Relaxed crystal structures

YScO3 (Pnma), relaxed in HSE06:
{"group": "Pnma", "cell": {"a": 5.694, "b": 7.912, "c": 5.413}, "sites": [["Y", "4c", 0.0619, 0.25, 0.4799], ["Sc", "4a", 0, 0, 0], ["O", "4c", 0.4422, 0.25, 0.6297], ["O", "8d", 0.1943, 0.5682, 0.6918]]}

Sc2O3 (C2/m), relaxed in HSE06:
{"group": "C2/m", "cell": {"a": 13.23, "b": 3.189, "c": 7.982, "beta": 100.64}, "sites": [["Sc", "4i", 0.6361, 0, 0.4872], ["Sc", "4i", 0.6918, 0, 0.1364], ["Sc", "4i", 0.969, 0, 0.184], ["O", "4i", 0.1257, 0, 0.2794], ["O", "4i", 0.8263, 0, 0.0346], ["O", "4i", 0.7905, 0, 0.3787], ["O", "4i", 0.4667, 0, 0.3411], ["O", "2b", 0, 0.5, 0]]}

Na3ScF6 (P21/c), relaxed in HSE06:
{"group": "P2_1/n", "cell": {"a": 5.597, "b": 5.815, "c": 8.159, "beta": 90.85}, "sites": [["Sc", "2a", 0, 0, 0], ["Na", "2d", 0, 0, 0.5], ["Na", "4e", 0.5174, 0.9452, 0.2397], ["F", "4e", 0.1259, 0.0689, 0.2285], ["F", "4e", 0.7053, 0.1793, 0.0534], ["F", "4e", 0.1711, 0.2839, 0.9201]]}

Rb2NaScF6 (Fm-3m), relaxed in HSE06:
{"group": "Fm-3m", "cell": {"a": 8.657}, "sites": [["Sc", "4a", 0, 0, 0], ["Na", "4b", 0.5, 0.5, 0.5], ["Rb", "8c", 0.25, 0.25, 0.25], ["F", "24e", 0.2332, 0, 0]]}

K2LiScF6 (Fm-3m), relaxed in HSE06:
{"group": "Fm-3m", "cell": {"a": 8.191}, "sites": [["Sc", "4a", 0, 0, 0], ["Li", "4b", 0.5, 0.5, 0.5], ["K", "8c", 0.25, 0.25, 0.25], ["F", "24e", 0.2457, 0, 0]]}

Rb2LiScF6 (Fm-3m), relaxed in HSE06:
{"group": "Fm-3m", "cell": {"a": 8.386}, "sites": [["Sc", "4a", 0, 0, 0], ["Li", "4b", 0.5, 0.5, 0.5], ["Rb", "8c", 0.25, 0.25, 0.25], ["F", "24e", 0.2416, 0, 0]]}

Cs2NaScF6 (Fm-3m), relaxed in HSE06:
{"group": "Fm-3m", "cell": {"a": 8.907}, "sites": [["Sc", "4a", 0, 0, 0], ["Na", "4b", 0.5, 0.5, 0.5], ["Cs", "8c", 0.25, 0.25, 0.25], ["F", "24e", 0.2282, 0, 0]]}

Cs2KScF6 (Fm-3m), relaxed in HSE06:
{"group": "Fm-3m", "cell": {"a": 9.261}, "sites": [["Sc", "4a", 0, 0, 0], ["K", "4b", 0.5, 0.5, 0.5], ["Cs", "8c", 0.25, 0.25, 0.25], ["F", "24e", 0.2185, 0, 0]]}

K2LiScF6 (R-3m), relaxed in HSE06:
{"group": "R-3m", "cell": {"a": 5.857, "c": 29.206}, "sites": [["Sc", "3a", 0, 0, 0], ["Sc", "3b", 0, 0, 0.5], ["Li", "6c", 0, 0, 0.4], ["K", "6c", 0, 0, 0.1276], ["K", "6c", 0, 0, 0.2765], ["F", "18h", 0.1568, 0.8432, 0.4586], ["F", "18h", 0.1711, 0.8289, 0.6267]]}

K2LiScF6 (P-3m1), relaxed in HSE06:
{"group": "P-3m1", "cell": {"a": 5.866, "c": 5.211}, "sites": [["K", "2d", "1/3", "2/3", 0.1511], ["Li", "1a", 0, 0, 0], ["Sc", "1b", 0, 0, 0.5], ["F", "6i", 0.1507, 0.8493, 0.7505]]}
